Relaxed crystal structures

KSrBiZrO6 (F-43m), relaxed in HSE06:
{"group": "F-43m", "cell": {"a": 8.269}, "sites": [["K", "4a", 0, 0, 0], ["Sr", "4b", 0.5, 0.5, 0.5], ["Bi", "4c", 0.25, 0.25, 0.25], ["Zr", "4d", 0.75, 0.75, 0.75], ["O", "24g", 0.4998, 0.25, 0.25]]}

Sr2BiTaO6 (P21/c), relaxed in HSE06:
{"group": "P2_1/n", "cell": {"a": 5.842, "b": 6.003, "c": 8.343, "beta": 89.85}, "sites": [["Sr", "4e", 0.0116, 0.046, 0.2483], ["Bi", "2c", 0.5, 0, 0.5], ["Ta", "2b", 0.5, 0, 0], ["O", "4e", 0.3199, 0.2732, 0.0557], ["O", "4e", 0.2245, 0.8153, 0.0457], ["O", "4e", 0.9046, 0.4629, 0.2721]]}

Sr2BiSbO6 (P21/c), relaxed in HSE06:
{"group": "P2_1/n", "cell": {"a": 5.855, "b": 5.988, "c": 8.345, "beta": 89.73}, "sites": [["Sr", "4e", 0.0117, 0.0445, 0.2495], ["Bi", "2c", 0.5, 0, 0.5], ["Sb", "2b", 0.5, 0, 0], ["O", "4e", 0.3172, 0.2728, 0.0538], ["O", "4e", 0.2262, 0.8119, 0.046], ["O", "4e", 0.9066, 0.4654, 0.2715]]}

BaSrBiTaO6 (Pc), relaxed in HSE06:
{"group": "Pn", "cell": {"a": 5.983, "b": 6.061, "c": 8.437, "beta": 89.47}, "sites": [["Sr", "2a", 0.007, 0.7916, 0.249], ["Ba", "2a", 0.9925, 0.7243, 0.7451], ["Bi", "2a", 0.4987, 0.7574, 0.4951], ["Ta", "2a", 0.4953, 0.7518, -0.0063], ["O", "2a", 0.2926, 0.0308, 0.0269], ["O", "2a", 0.667, 0.4944, 0.9404], ["O", "2a", 0.2273, 0.5845, 0.0378], ["O", "2a", 0.7576, 0.9691, 0.9519], ["O", "2a", 0.9299, 0.2049, 0.2599], ["O", "2a", 0.0884, 0.2488, 0.7157]]}

Sr2BiNbO6 (Pc), relaxed in HSE06:
{"group": "Pn", "cell": {"a": 5.823, "b": 6.101, "c": 8.395, "beta": 89.82}, "sites": [["Sr", "2a", 0.0116, 0.7925, 0.2483], ["Sr", "2a", 0.9928, 0.7033, 0.7551], ["Bi", "2a", 0.5022, 0.7683, 0.501], ["Nb", "2a", 0.4999, 0.75, -0.0095], ["O", "2a", 0.3203, 0.053, 0.0361], ["O", "2a", 0.6696, 0.5063, 0.9164], ["O", "2a", 0.2165, 0.6036, 0.0221], ["O", "2a", 0.7806, 0.9553, 0.9392], ["O", "2a", 0.9045, 0.1882, 0.2521], ["O", "2a", 0.0949, 0.2815, 0.7062]]}

Sr8Bi4Ta3SbO24 (P-1), relaxed in HSE06:
{"group": "P-1", "cell": {"a": 8.4, "b": 8.378, "c": 10.196, "alpha": 113.61, "beta": 66.26, "gamma": 88.43}, "sites": [["Sb", "1a", 0, 0, 0], ["Ta", "1e", 0.5, 0.5, 0], ["Ta", "2i", 0.2498, 0.2491, 0.5032], ["Bi", "2i", 0.7421, 0.255, 0.5004], ["Bi", "1d", 0.5, 0, 0], ["Bi", "1c", 0, 0.5, 0], ["Sr", "2i", 0.1565, 0.8914, 0.2476], ["Sr", "2i", 0.654, 0.3904, 0.2478], ["Sr", "2i", 0.1398, 0.4048, 0.2534], ["Sr", "2i", 0.6436, 0.9036, 0.2493], ["O", "2i", 0.0196, 0.2548, 0.0543], ["O", "2i", 0.5152, 0.7553, 0.0571], ["O", "2i", 0.5118, 0.2748, 0.4498], ["O", "2i", -0.0031, 0.7641, 0.4372], ["O", "2i", 0.7471, 0.0669, 0.0436], ["O", "2i", 0.2464, 0.5664, 0.0479], ["O", "2i", 0.326, 1.0014, 0.4551], ["O", "2i", 0.8119, 0.4936, 0.4544], ["O", "2i", 0.303, 0.1684, 0.2739], ["O", "2i", 0.7911, 0.6613, 0.2702], ["O", "2i", 0.9147, 0.0494, 0.2279], ["O", "2i", 0.4158, 0.5466, 0.228]]}

Sr2BiTaO6 (P-1), relaxed in HSE06:
{"group": "P-1", "cell": {"a": 8.381, "b": 8.392, "c": 8.422, "alpha": 90.21, "beta": 89.68, "gamma": 88.2}, "sites": [["Ta", "2i", 0.7483, 0.2471, 0.9922], ["Ta", "2i", 0.2475, 0.25, 0.5064], ["Bi", "2i", 0.7412, 0.7434, 0.0055], ["Bi", "2i", 0.746, 0.2605, 0.5075], ["Sr", "2i", 0.0278, 0.0201, 0.2438], ["Sr", "2i", 0.5296, 0.5114, 0.2497], ["Sr", "2i", 0.0141, 0.526, 0.243], ["Sr", "2i", 0.5196, 0.0306, 0.264], ["O", "2i", 0.794, 0.4862, 0.0445], ["O", "2i", 0.7015, 0.0362, 0.9208], ["O", "2i", 0.5174, 0.304, 0.0367], ["O", "2i", 0.9769, 0.2112, 0.9481], ["O", "2i", 0.7745, 0.1849, 0.2122], ["O", "2i", 0.7215, 0.3294, 0.7604], ["O", "2i", 0.4847, 0.2987, 0.4558], ["O", "2i", 0.0319, 0.2078, 0.5745], ["O", "2i", 0.304, 0.0256, 0.4691], ["O", "2i", 0.2134, 0.485, 0.5575], ["O", "2i", 0.1829, 0.2806, 0.2882], ["O", "2i", 0.3221, 0.2262, 0.7404]]}

SrCaO2 (R-3m), relaxed in HSE06:
{"group": "R-3m", "cell": {"a": 3.517, "c": 17.277}, "sites": [["Ca", "3a", 0, 0, 0], ["Sr", "3b", 0, 0, 0.5], ["O", "6c", 0, 0, 0.2546]]}

BaSrBiTaO6 (P21), relaxed in r2SCAN:
{"group": "P2_1", "cell": {"a": 5.927, "b": 5.997, "c": 8.655, "beta": 88.72}, "sites": [["Sr", "2a", 0.7593, 0.042, -0.0009], ["Ba", "2a", 0.7418, 0.9766, 0.4964], ["Bi", "2a", 0.2533, 0.0039, 0.2349], ["Ta", "2a", 0.2508, 0.0018, 0.7632], ["O", "2a", 0.0708, 0.261, 0.817], ["O", "2a", 0.4427, 0.718, 0.7286], ["O", "2a", 0.9913, 0.8023, 0.8137], ["O", "2a", 0.5315, 0.1817, 0.7311], ["O", "2a", 0.6587, 0.4681, 0.005], ["O", "2a", 0.8121, 0.5133, 0.4542]]}

BaSrBiTaO6 (P21), relaxed in HSE06:
{"group": "P2_1", "cell": {"a": 5.913, "b": 5.991, "c": 8.672, "beta": 88.73}, "sites": [["Sr", "2a", 0.761, 0.042, -0.001], ["Ba", "2a", 0.7414, 0.9761, 0.4968], ["Bi", "2a", 0.2555, 0.0036, 0.2329], ["Ta", "2a", 0.2498, 0.0019, 0.7631], ["O", "2a", 0.0706, 0.2596, 0.8191], ["O", "2a", 0.4432, 0.7179, 0.728], ["O", "2a", 0.9918, 0.8012, 0.8146], ["O", "2a", 0.5311, 0.1815, 0.7306], ["O", "2a", 0.6574, 0.4674, 0.0041], ["O", "2a", 0.8157, 0.5158, 0.452]]}

BaSrBiTaO6 (P21), relaxed in HSE06:
{"group": "P2_1", "cell": {"a": 5.759, "b": 6.512, "c": 8.632, "beta": 89.29}, "sites": [["Bi", "2a", 0.7592, 0.06, -0.0555], ["Ba", "2a", 0.7416, 0.9197, 0.5024], ["Sr", "2a", 0.2583, -0.0123, 0.2405], ["Ta", "2a", 0.2437, -0.0582, 0.7476], ["O", "2a", 0.0372, 0.199, 0.8145], ["O", "2a", 0.4158, 0.7045, 0.6858], ["O", "2a", 0.9487, 0.8029, 0.7751], ["O", "2a", 0.5391, 0.1265, 0.7516], ["O", "2a", 0.6744, 0.3804, 0.0261], ["O", "2a", 0.8049, 0.5143, 0.4679]]}

BaSrBiTaO6 (R3), relaxed in HSE06:
{"group": "R3", "cell": {"a": 6.038, "c": 14.579}, "sites": [["Ta", "3a", 0, 0, 0], ["Bi", "3a", 0, 0, 0.498], ["Sr", "3a", 0, 0, 0.2344], ["Ba", "3a", 0, 0, 0.7484], ["O", "9b", 0.2115, 0.299, 0.0881], ["O", "9b", 0.7648, 0.7018, 0.9293]]}
